Relaxed structures from a DFT study of the etch step *MoF3 + *F → MoF4(g) (the Mo is an adatom, and takes F from the terrace) on Mo(110) with 3.6 F per nm² on its terrace

They can include metastable forms and reference structures, such as a clean host or a free molecule. Learned potentials proposed many of the starting structures, and made any amorphous part.

A slab (F7Mo65), relaxed in r2SCAN+rVV10 with the first 32 atoms held:
72
Lattice="10.8912 0 0 -3.6304 10.2683 0 0 0 22.5" pbc="T T F"
Mo 0.908 1.284 6
Mo 3.63 1.284 6
Mo 6.353 1.284 6
Mo 9.076 1.284 6
Mo 0 3.851 6
Mo 2.723 3.851 6
Mo 5.446 3.851 6
Mo 8.168 3.851 6
Mo -0.908 6.418 6
Mo 1.815 6.418 6
Mo 4.538 6.418 6
Mo 7.261 6.418 6
Mo -1.815 8.985 6
Mo 0.908 8.985 6
Mo 3.63 8.985 6
Mo 6.353 8.985 6
Mo 0 0 8.223
Mo 2.723 0 8.223
Mo 5.446 0 8.223
Mo 8.168 0 8.223
Mo -0.908 2.567 8.223
Mo 1.815 2.567 8.223
Mo 4.538 2.567 8.223
Mo 7.261 2.567 8.223
Mo -1.815 5.134 8.223
Mo 0.908 5.134 8.223
Mo 3.63 5.134 8.223
Mo 6.353 5.134 8.223
Mo -2.723 7.701 8.223
Mo 0 7.701 8.223
Mo 2.723 7.701 8.223
Mo 5.446 7.701 8.223
Mo 6.358 1.287 10.443
Mo 2.689 3.811 10.44
Mo -0.012 3.869 10.432
Mo 5.448 3.852 10.436
Mo 1.805 6.388 10.449
Mo 4.532 6.436 10.425
Mo -1.8 8.976 10.437
Mo 3.643 9.004 10.426
Mo 0.893 1.277 10.473
Mo 3.639 1.259 10.478
Mo 9.074 1.3 10.465
Mo 8.162 3.873 10.475
Mo -0.91 6.405 10.467
Mo 7.259 6.427 10.48
Mo 0.907 8.98 10.466
Mo 6.371 9.011 10.462
Mo 1.731 2.574 12.508
Mo 8.095 0.063 12.601
Mo 4.617 2.507 12.61
Mo 7.146 2.628 12.58
Mo 9.96 2.611 12.612
Mo -1.713 5.058 12.63
Mo 3.65 5.062 12.556
Mo 0.081 7.706 12.602
Mo 2.808 7.719 12.64
Mo 8.144 7.746 12.608
Mo -3.541 10.169 12.604
Mo 1.907 10.207 12.639
Mo 2.64 0.013 12.664
Mo 6.234 5.169 12.673
Mo 0.887 5.251 12.69
Mo 5.435 7.73 12.664
F 9.684 0.818 14.026
F 3.073 1.8 14.017
F 7.915 6.013 14.037
F 0.319 9.45 14.087
F 2.411 5.02 14.375
Mo 3.987 6.557 14.53
F 5.551 7.775 14.833
F 3.267 6.834 16.262

A slab (F7Mo65), relaxed in r2SCAN+rVV10 with the first 32 atoms held:
72
Lattice="10.8912 0 0 -3.6304 10.2683 0 0 0 22.5" pbc="T T F"
Mo 0.908 1.284 6
Mo 3.63 1.284 6
Mo 6.353 1.284 6
Mo 9.076 1.284 6
Mo 0 3.851 6
Mo 2.723 3.851 6
Mo 5.446 3.851 6
Mo 8.168 3.851 6
Mo -0.908 6.418 6
Mo 1.815 6.418 6
Mo 4.538 6.418 6
Mo 7.261 6.418 6
Mo -1.815 8.985 6
Mo 0.908 8.985 6
Mo 3.63 8.985 6
Mo 6.353 8.985 6
Mo 0 0 8.223
Mo 2.723 0 8.223
Mo 5.446 0 8.223
Mo 8.168 0 8.223
Mo -0.908 2.567 8.223
Mo 1.815 2.567 8.223
Mo 4.538 2.567 8.223
Mo 7.261 2.567 8.223
Mo -1.815 5.134 8.223
Mo 0.908 5.134 8.223
Mo 3.63 5.134 8.223
Mo 6.353 5.134 8.223
Mo -2.723 7.701 8.223
Mo 0 7.701 8.223
Mo 2.723 7.701 8.223
Mo 5.446 7.701 8.223
Mo 2.694 3.811 10.433
Mo 8.161 3.853 10.433
Mo 1.82 6.417 10.442
Mo 4.559 6.418 10.421
Mo 7.273 6.449 10.444
Mo 0.88 1.288 10.477
Mo 3.655 1.26 10.462
Mo 6.352 1.276 10.454
Mo 9.057 1.295 10.475
Mo 5.422 3.829 10.452
Mo -0.024 3.862 10.466
Mo -0.897 6.41 10.466
Mo -1.779 8.979 10.466
Mo 0.932 8.971 10.476
Mo 3.644 8.985 10.466
Mo 6.348 9.023 10.453
Mo 1.877 2.477 12.538
Mo 2.66 0.072 12.602
Mo 8.096 0.058 12.631
Mo 4.583 2.604 12.639
Mo 7.244 2.616 12.589
Mo 0.872 5.142 12.62
Mo 3.566 5.118 12.566
Mo 6.398 5.14 12.614
Mo 9.07 5.13 12.645
Mo 2.807 7.586 12.639
Mo 8.124 7.783 12.567
Mo -3.541 10.191 12.59
Mo 1.885 10.236 12.607
Mo 9.856 2.673 12.673
Mo 0.14 7.607 12.65
Mo 5.44 7.723 12.664
F 9.733 0.835 14.039
F 0.68 3.387 14.04
F 0.278 9.408 14.039
F -1.56 6.868 14.055
F 3.93 3.993 14.409
Mo 4.977 5.884 14.514
F 5.67 7.736 14.828
F 5.583 5.265 16.204

A slab (F7Mo65), relaxed in r2SCAN+rVV10 with the first 32 atoms held:
72
Lattice="10.8912 0 0 -3.6304 10.2683 0 0 0 22.5" pbc="T T F"
Mo 0.908 1.284 6
Mo 3.63 1.284 6
Mo 6.353 1.284 6
Mo 9.076 1.284 6
Mo 0 3.851 6
Mo 2.723 3.851 6
Mo 5.446 3.851 6
Mo 8.168 3.851 6
Mo -0.908 6.418 6
Mo 1.815 6.418 6
Mo 4.538 6.418 6
Mo 7.261 6.418 6
Mo -1.815 8.985 6
Mo 0.908 8.985 6
Mo 3.63 8.985 6
Mo 6.353 8.985 6
Mo 0 0 8.223
Mo 2.723 0 8.223
Mo 5.446 0 8.223
Mo 8.168 0 8.223
Mo -0.908 2.567 8.223
Mo 1.815 2.567 8.223
Mo 4.538 2.567 8.223
Mo 7.261 2.567 8.223
Mo -1.815 5.134 8.223
Mo 0.908 5.134 8.223
Mo 3.63 5.134 8.223
Mo 6.353 5.134 8.223
Mo -2.723 7.701 8.223
Mo 0 7.701 8.223
Mo 2.723 7.701 8.223
Mo 5.446 7.701 8.223
Mo 3.652 1.255 10.434
Mo 6.363 1.289 10.432
Mo 5.429 3.852 10.44
Mo 4.526 6.427 10.436
Mo -1.788 8.985 10.44
Mo 3.647 9.008 10.438
Mo 0.883 1.287 10.48
Mo 9.064 1.303 10.468
Mo 2.676 3.821 10.453
Mo -0.011 3.856 10.476
Mo 8.152 3.874 10.459
Mo -0.914 6.409 10.458
Mo 1.796 6.39 10.457
Mo 7.254 6.433 10.478
Mo 0.919 8.974 10.455
Mo 6.37 9.01 10.457
Mo 5.485 0.008 12.628
Mo 2.653 0.054 12.608
Mo 8.094 0.084 12.605
Mo 1.896 2.455 12.567
Mo 4.544 2.543 12.558
Mo 7.213 2.615 12.565
Mo 3.638 5.049 12.595
Mo -1.788 5.102 12.606
Mo 0.085 7.68 12.611
Mo 2.818 7.717 12.634
Mo 8.137 7.747 12.612
Mo -3.537 10.155 12.586
Mo 9.853 2.666 12.663
Mo 6.221 5.156 12.693
Mo 0.87 5.306 12.72
Mo 5.423 7.767 12.651
F 9.733 0.792 14.027
F 0.595 3.222 14.024
F 7.849 6.023 14.047
F 0.288 9.424 14.053
F 2.402 5.17 14.394
Mo 4.063 6.599 14.531
F 5.655 7.801 14.803
F 3.405 6.911 16.279

A slab (F3Mo64), relaxed in r2SCAN+rVV10 with the first 32 atoms held:
67
Lattice="10.8912 0 0 -3.6304 10.2683 0 0 0 22.5" pbc="T T F"
Mo 0.908 1.284 6
Mo 3.63 1.284 6
Mo 6.353 1.284 6
Mo 9.076 1.284 6
Mo 0 3.851 6
Mo 2.723 3.851 6
Mo 5.446 3.851 6
Mo 8.168 3.851 6
Mo -0.908 6.418 6
Mo 1.815 6.418 6
Mo 4.538 6.418 6
Mo 7.261 6.418 6
Mo -1.815 8.985 6
Mo 0.908 8.985 6
Mo 3.63 8.985 6
Mo 6.353 8.985 6
Mo 0 0 8.223
Mo 2.723 0 8.223
Mo 5.446 0 8.223
Mo 8.168 0 8.223
Mo -0.908 2.567 8.223
Mo 1.815 2.567 8.223
Mo 4.538 2.567 8.223
Mo 7.261 2.567 8.223
Mo -1.815 5.134 8.223
Mo 0.908 5.134 8.223
Mo 3.63 5.134 8.223
Mo 6.353 5.134 8.223
Mo -2.723 7.701 8.223
Mo 0 7.701 8.223
Mo 2.723 7.701 8.223
Mo 5.446 7.701 8.223
Mo 3.639 1.264 10.447
Mo 5.44 3.844 10.444
Mo 8.16 3.858 10.444
Mo -0.899 6.413 10.449
Mo 7.266 6.425 10.444
Mo -1.794 8.983 10.447
Mo 0.89 1.296 10.467
Mo 6.36 1.277 10.45
Mo 9.066 1.288 10.473
Mo 2.708 3.848 10.463
Mo -0.008 3.859 10.473
Mo 1.81 6.419 10.454
Mo 4.536 6.419 10.452
Mo 0.913 8.981 10.463
Mo 3.628 8.989 10.456
Mo 6.351 8.999 10.462
Mo 8.099 0.034 12.63
Mo 2.635 0.06 12.618
Mo 1.916 2.505 12.604
Mo 4.506 2.597 12.573
Mo 7.222 2.615 12.576
Mo 9.872 2.645 12.647
Mo 3.64 5.142 12.574
Mo 6.357 5.13 12.589
Mo 0.854 5.188 12.63
Mo 9.017 5.155 12.576
Mo 0.05 7.633 12.613
Mo 2.794 7.649 12.586
Mo 5.443 7.69 12.574
Mo 8.128 7.719 12.573
Mo -3.539 10.195 12.603
Mo 1.893 10.244 12.614
F 9.722 0.834 14.048
F 0.639 3.389 14.048
F 0.291 9.419 14.039

A slab (F7Mo65), relaxed in r2SCAN+rVV10 with the first 32 atoms held:
72
Lattice="10.8912 0 0 -3.6304 10.2683 0 0 0 22.5" pbc="T T F"
Mo 0.908 1.284 6
Mo 3.63 1.284 6
Mo 6.353 1.284 6
Mo 9.076 1.284 6
Mo 0 3.851 6
Mo 2.723 3.851 6
Mo 5.446 3.851 6
Mo 8.168 3.851 6
Mo -0.908 6.418 6
Mo 1.815 6.418 6
Mo 4.538 6.418 6
Mo 7.261 6.418 6
Mo -1.815 8.985 6
Mo 0.908 8.985 6
Mo 3.63 8.985 6
Mo 6.353 8.985 6
Mo 0 0 8.223
Mo 2.723 0 8.223
Mo 5.446 0 8.223
Mo 8.168 0 8.223
Mo -0.908 2.567 8.223
Mo 1.815 2.567 8.223
Mo 4.538 2.567 8.223
Mo 7.261 2.567 8.223
Mo -1.815 5.134 8.223
Mo 0.908 5.134 8.223
Mo 3.63 5.134 8.223
Mo 6.353 5.134 8.223
Mo -2.723 7.701 8.223
Mo 0 7.701 8.223
Mo 2.723 7.701 8.223
Mo 5.446 7.701 8.223
Mo 0.869 1.255 10.419
Mo 2.726 3.85 10.428
Mo 8.172 3.846 10.445
Mo 4.565 6.453 10.423
Mo 3.612 9.002 10.449
Mo 3.616 1.288 10.483
Mo 6.337 1.292 10.462
Mo 9.06 1.292 10.467
Mo 0.011 3.842 10.469
Mo 5.428 3.866 10.46
Mo -0.878 6.395 10.479
Mo 1.839 6.403 10.457
Mo 7.289 6.413 10.466
Mo -1.791 8.958 10.465
Mo 0.917 8.984 10.47
Mo 6.344 8.999 10.461
Mo 5.484 7.692 12.536
Mo 2.646 0.009 12.571
Mo 8.085 0.03 12.623
Mo 1.77 2.486 12.626
Mo 7.178 2.622 12.576
Mo 9.879 2.604 12.596
Mo -1.743 5.075 12.618
Mo 6.394 5.129 12.559
Mo 0.105 7.626 12.641
Mo 2.757 7.707 12.565
Mo 8.088 7.743 12.607
Mo -3.553 10.187 12.584
Mo 1.867 10.239 12.624
Mo 4.534 2.594 12.694
Mo 1.005 5.103 12.691
Mo 3.689 5.222 12.651
F 9.735 0.855 14.034
F -1.504 6.85 14.048
F 0.286 9.483 14.064
Mo 2.704 3.829 14.601
F 1.514 2.231 14.781
F 3.902 5.414 14.814
F 4.304 2.642 14.863
F 1.096 5 14.876

A slab (F7Mo65), relaxed in r2SCAN+rVV10 with the first 32 atoms held:
72
Lattice="10.8912 0 0 -3.6304 10.2683 0 0 0 22.5" pbc="T T F"
Mo 0.908 1.284 6
Mo 3.63 1.284 6
Mo 6.353 1.284 6
Mo 9.076 1.284 6
Mo 0 3.851 6
Mo 2.723 3.851 6
Mo 5.446 3.851 6
Mo 8.168 3.851 6
Mo -0.908 6.418 6
Mo 1.815 6.418 6
Mo 4.538 6.418 6
Mo 7.261 6.418 6
Mo -1.815 8.985 6
Mo 0.908 8.985 6
Mo 3.63 8.985 6
Mo 6.353 8.985 6
Mo 0 0 8.223
Mo 2.723 0 8.223
Mo 5.446 0 8.223
Mo 8.168 0 8.223
Mo -0.908 2.567 8.223
Mo 1.815 2.567 8.223
Mo 4.538 2.567 8.223
Mo 7.261 2.567 8.223
Mo -1.815 5.134 8.223
Mo 0.908 5.134 8.223
Mo 3.63 5.134 8.223
Mo 6.353 5.134 8.223
Mo -2.723 7.701 8.223
Mo 0 7.701 8.223
Mo 2.723 7.701 8.223
Mo 5.446 7.701 8.223
Mo 3.602 1.258 10.4
Mo 5.447 3.849 10.441
Mo 1.824 6.412 10.441
Mo 7.275 6.453 10.4
Mo 0.887 1.296 10.463
Mo 6.33 1.3 10.469
Mo 9.032 1.315 10.453
Mo 2.731 3.84 10.484
Mo 0.002 3.853 10.467
Mo 8.146 3.867 10.469
Mo -0.896 6.422 10.46
Mo 4.551 6.414 10.484
Mo -1.816 8.986 10.47
Mo 0.907 8.973 10.461
Mo 3.629 8.982 10.467
Mo 6.335 9.001 10.463
Mo 5.391 0.009 12.547
Mo 10.806 0.059 12.548
Mo 9.05 5.182 12.546
Mo 2.65 0.023 12.584
Mo 8.106 0.044 12.623
Mo 1.823 2.481 12.585
Mo 4.462 2.483 12.642
Mo 9.92 2.609 12.624
Mo 0.857 5.161 12.624
Mo 6.407 5.233 12.642
Mo 0.125 7.613 12.627
Mo 2.68 7.738 12.624
Mo 5.529 7.723 12.586
Mo 8.122 7.762 12.584
Mo 7.293 2.543 12.729
Mo 3.622 5.14 12.662
F -1.193 8.543 14.027
F 0.657 3.432 14.079
F 4.247 8.507 14.079
Mo 5.373 3.902 14.577
F 4.274 2.244 14.801
F 3.748 5.049 14.841
F 6.57 5.49 14.801
F 6.998 2.751 14.864

A slab (F7Mo65), relaxed in r2SCAN+rVV10 with the first 32 atoms held:
72
Lattice="10.8912 0 0 -3.6304 10.2683 0 0 0 22.5" pbc="T T F"
Mo 0.908 1.284 6
Mo 3.63 1.284 6
Mo 6.353 1.284 6
Mo 9.076 1.284 6
Mo 0 3.851 6
Mo 2.723 3.851 6
Mo 5.446 3.851 6
Mo 8.168 3.851 6
Mo -0.908 6.418 6
Mo 1.815 6.418 6
Mo 4.538 6.418 6
Mo 7.261 6.418 6
Mo -1.815 8.985 6
Mo 0.908 8.985 6
Mo 3.63 8.985 6
Mo 6.353 8.985 6
Mo 0 0 8.223
Mo 2.723 0 8.223
Mo 5.446 0 8.223
Mo 8.168 0 8.223
Mo -0.908 2.567 8.223
Mo 1.815 2.567 8.223
Mo 4.538 2.567 8.223
Mo 7.261 2.567 8.223
Mo -1.815 5.134 8.223
Mo 0.908 5.134 8.223
Mo 3.63 5.134 8.223
Mo 6.353 5.134 8.223
Mo -2.723 7.701 8.223
Mo 0 7.701 8.223
Mo 2.723 7.701 8.223
Mo 5.446 7.701 8.223
Mo 9.056 1.3 10.446
Mo 2.7 3.813 10.435
Mo -0.021 3.857 10.439
Mo -0.911 6.411 10.449
Mo 4.542 6.416 10.431
Mo 0.92 8.969 10.441
Mo 6.384 9.012 10.422
Mo 0.919 1.273 10.489
Mo 3.65 1.265 10.472
Mo 6.354 1.287 10.467
Mo 5.432 3.862 10.458
Mo 8.139 3.869 10.461
Mo 1.835 6.401 10.453
Mo 7.251 6.429 10.472
Mo -1.797 8.974 10.473
Mo 3.649 8.978 10.477
Mo 8.253 0.004 12.588
Mo 10.807 0.072 12.57
Mo 4.509 2.547 12.59
Mo -0.872 2.569 12.576
Mo 1.723 2.615 12.57
Mo 7.181 2.608 12.604
Mo 0.868 5.122 12.57
Mo 3.596 5.059 12.633
Mo 9.054 5.162 12.575
Mo -2.64 7.693 12.601
Mo 0.072 7.672 12.564
Mo 5.505 7.76 12.625
Mo 1.82 10.236 12.615
Mo 6.357 5.105 12.705
Mo 2.725 7.666 12.694
Mo -0.765 10.199 12.678
F -2.452 9.472 14.043
F 6.952 0.772 14.077
F 2.95 1.741 14.071
Mo 4.518 6.45 14.585
F 3.399 4.798 14.785
F 5.732 8.032 14.78
F 6.127 5.286 14.867
F 2.92 7.621 14.877
